Relaxed surfaces of GaLu2Pd3 (P-3m1)

Miller indices refer to the conventional cell with roughly a = 4.7 Å, c = 5.7 Å. A slab's termination, or an adsorbate's site, needn't be the most stable one. Unless it was free, the lattice is the bulk crystal's, which may come from another functional.

A (0001) slab (6 Ga, 12 Lu and 18 Pd atoms), relaxed in r2SCAN with the first 18 atoms held:
36
Lattice="4.7268 0 0 0 8.1871 0 0 0 32.1243" pbc="T T F"
Pd 0 2.729 12.168
Pd 2.363 6.823 12.168
Ga 0 0 13.248
Ga 2.363 4.094 13.248
Pd 2.363 1.365 14.328
Pd 0 5.458 14.328
Lu 0 2.729 14.95
Lu 2.363 6.823 14.95
Pd 0 0 16.062
Pd 2.363 4.094 16.062
Lu 2.363 1.365 17.174
Lu 0 5.458 17.174
Pd 0 2.729 17.796
Pd 2.363 6.823 17.796
Ga 0 0 18.876
Ga 2.363 4.094 18.876
Pd 2.363 1.365 19.956
Pd 0 5.458 19.956
Ga 0 8.156 8.059
Pd 2.363 1.134 8.741
Pd 0 5.553 8.709
Lu 0 2.762 9.208
Lu 2.363 6.69 9.295
Pd 2.363 4.043 10.518
Pd 0 0.049 10.654
Lu 2.363 1.37 11.508
Lu 0 5.439 11.5
Lu 0 2.723 20.616
Lu 2.363 6.842 20.624
Pd 2.363 4.045 21.471
Pd 0 0.05 21.607
Lu 0 5.591 22.829
Lu 2.363 1.331 22.916
Pd 0 2.96 23.383
Pd 2.363 6.728 23.415
Ga 2.363 4.125 24.065

A (0001) slab (3 Ga, 6 Lu and 9 Pd atoms), relaxed in r2SCAN with the first 8 atoms held:
18
Lattice="4.7268 0 0 -2.3634 4.0935 0 0 0 31.0441" pbc="T T F"
Pd 0 2.729 12.168
Ga 0 0 13.248
Pd 2.363 1.365 14.328
Lu 0 2.729 14.95
Pd 0 0 16.062
Lu 2.363 1.365 17.174
Pd 0 2.729 17.796
Ga 0 0 18.876
Ga 0 0 7.996
Pd 2.363 1.365 8.634
Lu 0 2.729 9.254
Pd 0 0 10.601
Lu 2.363 1.365 11.499
Pd 2.363 1.365 19.983
Lu 0 2.729 20.591
Pd 0 0 21.638
Lu 2.363 1.365 22.833
Pd 0 2.729 23.281

A (11-20) slab (5 Ga, 10 Lu and 15 Pd atoms), relaxed in r2SCAN:
30
Lattice="5.6281 0 0 0 8.1871 0 0 0 24.6936" pbc="T T F"
Lu 3.945 2.723 7.435
Lu 1.683 5.464 7.435
Pd 1.107 2.581 7.72
Pd 4.521 5.606 7.72
Ga 0 0 7.759
Pd 2.814 0 7.781
Ga 0 4.094 9.752
Pd 2.814 4.094 9.833
Pd 4.509 1.58 9.853
Pd 1.119 6.607 9.853
Lu 1.682 1.304 10.006
Lu 3.946 6.883 10.006
Ga 0 0 12.347
Pd 2.814 0 12.347
Pd 1.129 2.64 12.347
Lu 3.98 2.788 12.347
Lu 1.648 5.399 12.347
Pd 4.499 5.547 12.347
Lu 1.682 1.304 14.687
Lu 3.946 6.883 14.687
Pd 4.509 1.58 14.841
Pd 1.119 6.607 14.841
Ga 0 4.094 14.942
Pd 2.814 4.094 14.86
Ga 0 0 16.934
Pd 2.814 0 16.913
Pd 1.107 2.581 16.974
Pd 4.521 5.606 16.974
Lu 3.945 2.723 17.258
Lu 1.683 5.464 17.258

A (10-12) slab (5 Ga, 10 Lu and 15 Pd atoms), relaxed in r2SCAN with the first 6 atoms held:
30
Lattice="4.7268 0 0 0 9.935 0 0 0 24.8026" pbc="T T F"
Lu 2.363 3.028 12.258
Pd 0 8.014 12.284
Pd 0 4.782 12.401
Ga 2.363 9.75 12.401
Pd 0 1.551 12.518
Lu 2.363 6.537 12.545
Pd 0 5.71 7.296
Lu 2.363 0.186 7.593
Lu 2.363 3.969 7.691
Ga 2.363 7.006 7.808
Pd 0 8.465 7.899
Pd 0 1.96 8.008
Pd 2.363 1.977 9.663
Lu 0 6.458 9.841
Lu 0 0.159 10.18
Ga 0 3.317 10.192
Pd 2.363 8.324 10.153
Pd 2.363 4.902 10.272
Pd 2.363 4.663 14.531
Pd 2.363 1.241 14.649
Ga 0 6.247 14.61
Lu 0 9.406 14.622
Lu 0 3.107 14.962
Pd 2.363 7.587 15.139
Pd 0 7.605 16.794
Pd 0 1.1 16.904
Ga 2.363 2.559 16.994
Lu 2.363 5.596 17.112
Lu 2.363 9.378 17.209
Pd 0 3.854 17.507

A (10-13) slab (14 Ga, 28 Lu and 42 Pd atoms), relaxed in r2SCAN with the first 34 atoms held:
84
Lattice="9.4536 0 0 2.3634 13.5088 0 0 0 27.1782" pbc="T T F"
Pd 4.727 7.757 11.444
Pd 9.454 7.757 11.444
Lu 2.363 9.256 11.441
Lu 7.09 9.256 11.441
Pd 4.727 10.96 11.884
Pd 9.454 10.96 11.884
Pd 2.363 0.654 12.323
Pd 7.09 0.654 12.323
Lu 2.363 12.664 12.326
Lu 7.09 12.664 12.326
Ga 4.727 2.345 12.736
Ga 9.454 2.345 12.736
Pd 2.363 4.035 13.15
Pd 7.09 4.035 13.15
Lu 4.727 5.535 13.147
Lu 9.454 5.535 13.147
Pd 2.363 7.239 13.589
Pd 7.09 7.239 13.589
Lu 4.727 8.942 14.032
Lu 9.454 8.942 14.032
Pd 2.363 10.442 14.028
Pd 7.09 10.442 14.028
Ga 4.727 12.132 14.442
Ga 9.454 12.132 14.442
Pd 4.727 0.314 14.855
Pd 9.454 0.314 14.855
Lu 2.363 1.813 14.852
Lu 7.09 1.813 14.852
Pd 4.727 3.517 15.295
Pd 9.454 3.517 15.295
Lu 2.363 5.221 15.737
Lu 7.09 5.221 15.737
Pd 4.727 6.72 15.734
Pd 9.454 6.72 15.734
Lu 9.423 3.667 7.919
Ga 9.447 0.525 8.021
Pd 2.161 1.982 8.117
Pd 7.283 1.99 8.111
Lu 4.752 3.307 8.119
Pd 2.441 5.021 8.71
Pd 6.983 5.129 8.725
Lu 10.159 7.233 8.697
Pd 2.492 9.314 8.697
Lu 4.522 6.999 8.804
Pd 7.394 7.953 9.139
Ga 4.848 9.959 9.474
Ga 9.421 10.002 9.471
Pd 2.291 11.85 9.594
Lu 4.843 13.133 9.634
Lu 9.287 13.17 9.623
Pd 7.1 11.282 9.75
Pd 9.425 5.09 10.291
Pd 4.697 1.46 10.352
Pd 9.428 1.173 10.487
Pd 4.704 4.683 10.501
Lu 2.195 3.027 10.63
Lu 7.203 3.075 10.619
Ga 7.051 6.193 11.092
Ga 2.382 6.096 11.176
Ga 2.345 8.381 16.002
Ga 7.129 8.284 16.086
Lu 2.532 11.45 16.548
Lu 6.977 11.402 16.559
Pd 9.476 9.794 16.677
Pd 4.753 13.304 16.691
Pd 9.483 13.017 16.826
Pd 4.756 9.387 16.887
Pd 7.081 3.195 17.429
Lu 9.338 1.344 17.544
Lu 4.893 1.307 17.555
Pd 2.435 2.627 17.585
Ga 4.759 4.475 17.708
Ga 9.332 4.518 17.704
Pd 6.787 6.525 18.04
Lu 9.658 7.479 18.374
Pd 2.235 5.163 18.482
Lu 4.022 7.244 18.481
Pd 7.198 9.348 18.453
Pd 2.285 9.456 18.468
Lu 9.428 11.171 19.059
Pd 2.566 12.495 19.061
Pd 6.897 12.487 19.067
Ga 2.37 0.444 19.157
Lu 4.757 10.81 19.26
